Relaxed structures: In0.625Al0.375P/Ge on AlAs0.875Sb0.125(110)

Each layer is strained to the substrate's lattice, and an alloy is one quasirandom cell.

Bulk In0.625Al0.375P, strained in its (110) plane (In0.625Al0.375P), relaxed in r2SCAN+rVV10:
{"group": "Pm", "cell": {"a": 8.084, "b": 8.101, "c": 11.456, "beta": 90.0}, "sites": [["Al", "1a", 0.629, 0, 0.5054], ["Al", "1b", 0.1208, 0.5, 0.504], ["Al", "1b", 0.6286, 0.5, 0.5046], ["Al", "1b", 0.629, 0.5, 0.9951], ["Al", "2c", 0.8708, 0.2539, 0.7455], ["In", "1a", 0.1197, 0, 0.5048], ["In", "1a", 0.1212, 0, 0.9949], ["In", "1a", 0.6289, 0, 0.9951], ["In", "1b", 0.1212, 0.5, 0.9949], ["In", "2c", 0.3795, 0.2546, 0.7455], ["In", "2c", 0.3798, 0.2545, 0.2543], ["In", "2c", 0.8707, 0.2546, 0.2551], ["P", "1a", 0.375, 0, 0.125], ["P", "1a", 0.388, 0, 0.6196], ["P", "1a", 0.8605, 0, 0.6347], ["P", "1a", 0.8752, 0, 0.1296], ["P", "1b", 0.3747, 0.5, 0.6096], ["P", "1b", 0.3886, 0.5, 0.1148], ["P", "1b", 0.8612, 0.5, 0.1194], ["P", "1b", 0.8744, 0.5, 0.6249], ["P", "2c", 0.1128, 0.25, 0.8623], ["P", "2c", 0.1241, 0.2637, 0.3833], ["P", "2c", 0.6265, 0.25, 0.3933], ["P", "2c", 0.6378, 0.2637, 0.8725]]}

A superlattice of the two layers (12 Al, 64 Ge, 20 In and 32 P atoms), relaxed in r2SCAN:
128
Lattice="8.1006 0 0 0 11.456 0 0 0 32.0737" pbc="T T T"
P 2.119 4.205 0.951
P 5.982 4.205 0.951
Al 4.05 5.604 1.021
In 0 5.655 0.999
P 2.027 9.86 0.979
P 6.073 9.86 0.979
In 0 11.393 0.969
In 4.05 11.402 1.014
P 0 1.302 3.1
In 2.06 2.766 3.078
In 6.04 2.766 3.078
P 4.05 6.819 3.065
In 2.063 8.391 3.066
In 6.038 8.391 3.066
P 4.05 1.193 3.238
P 0 6.947 3.179
P 2.025 4.371 5.067
P 6.076 4.371 5.067
Al 4.05 5.642 5.122
Al 0 5.655 5.129
In 0 11.243 5.124
Al 4.05 11.248 5.141
P 2.138 9.838 5.168
P 5.963 9.838 5.168
P 4.05 1.221 7.01
In 2.061 2.779 7.039
In 6.04 2.779 7.039
P 0 7.128 7.002
P 0 1.338 7.108
P 4.05 7.019 7.1
Al 2.056 8.397 7.057
Al 6.044 8.397 7.057
P 2.025 9.743 9.004
P 6.076 9.743 9.004
P 2.136 4.246 9.089
P 5.964 4.246 9.089
In 0 5.637 9.094
Al 4.05 5.625 9.077
In 0 11.262 9.105
In 4.05 11.261 9.114
P 4.05 6.832 11.126
In 2.063 8.389 11.14
In 6.038 8.389 11.14
P 0 1.301 11.157
In 2.062 2.779 11.161
In 6.039 2.779 11.161
P 4.05 1.185 11.274
P 0 6.951 11.27
P 2.025 4.35 13.164
P 6.075 4.35 13.164
Al 0 5.632 13.217
Al 4.05 5.626 13.174
P 2.131 9.857 13.209
P 5.969 9.857 13.209
In 0 11.257 13.201
Al 4.05 11.254 13.207
P 4.05 1.223 15.106
P 0 7.129 15.112
P 4.05 7.103 15.107
Al 2.041 8.471 15.128
Al 6.06 8.471 15.128
P 0 1.312 15.225
In 2.052 2.807 15.184
In 6.048 2.807 15.184
Ge 4.05 0.008 17.129
Ge 0 5.863 17.141
Ge 2.024 10.04 17.074
Ge 6.077 10.04 17.074
Ge 0 0.012 17.173
Ge 2.033 4.456 17.183
Ge 6.068 4.456 17.183
Ge 4.05 5.867 17.156
Ge 0 1.572 19.097
Ge 4.05 1.574 19.063
Ge 2.024 3.006 19.15
Ge 6.076 3.006 19.15
Ge 0 7.333 19.118
Ge 4.05 7.344 19.127
Ge 2.023 8.747 19.148
Ge 6.078 8.747 19.148
Ge 4.05 0.149 21.083
Ge 0 0.151 21.108
Ge 2.026 4.431 21.144
Ge 6.075 4.431 21.144
Ge 0 5.851 21.088
Ge 4.05 5.853 21.095
Ge 2.024 10.186 21.13
Ge 6.076 10.186 21.13
Ge 0 1.588 23.1
Ge 4.05 1.585 23.084
Ge 2.027 3.004 23.134
Ge 6.074 3.004 23.134
Ge 0 7.306 23.076
Ge 4.05 7.304 23.089
Ge 2.026 8.729 23.11
Ge 6.075 8.729 23.11
Ge 0 0.134 25.077
Ge 4.05 0.135 25.069
Ge 2.025 4.451 25.116
Ge 6.075 4.451 25.116
Ge 0 5.872 25.074
Ge 4.05 5.873 25.095
Ge 2.025 10.172 25.104
Ge 6.075 10.172 25.104
Ge 0 1.572 27.065
Ge 4.05 1.58 27.056
Ge 2.023 2.998 27.1
Ge 6.077 2.998 27.1
Ge 0 7.317 27.057
Ge 4.05 7.322 27.084
Ge 2.023 8.738 27.104
Ge 6.077 8.738 27.104
Ge 4.05 0.144 29.042
Ge 0 5.879 29.038
Ge 0 0.148 29.062
Ge 2.03 4.472 29.073
Ge 6.071 4.472 29.073
Ge 4.05 5.888 29.074
Ge 2.031 10.181 29.106
Ge 6.07 10.181 29.106
Ge 0 1.589 31.039
Ge 4.05 1.555 31.033
Ge 2.043 2.971 31.019
Ge 6.058 2.971 31.019
Ge 0 7.282 31.036
Ge 2.05 8.641 31.042
Ge 6.05 8.641 31.042
Ge 4.05 7.191 31.153
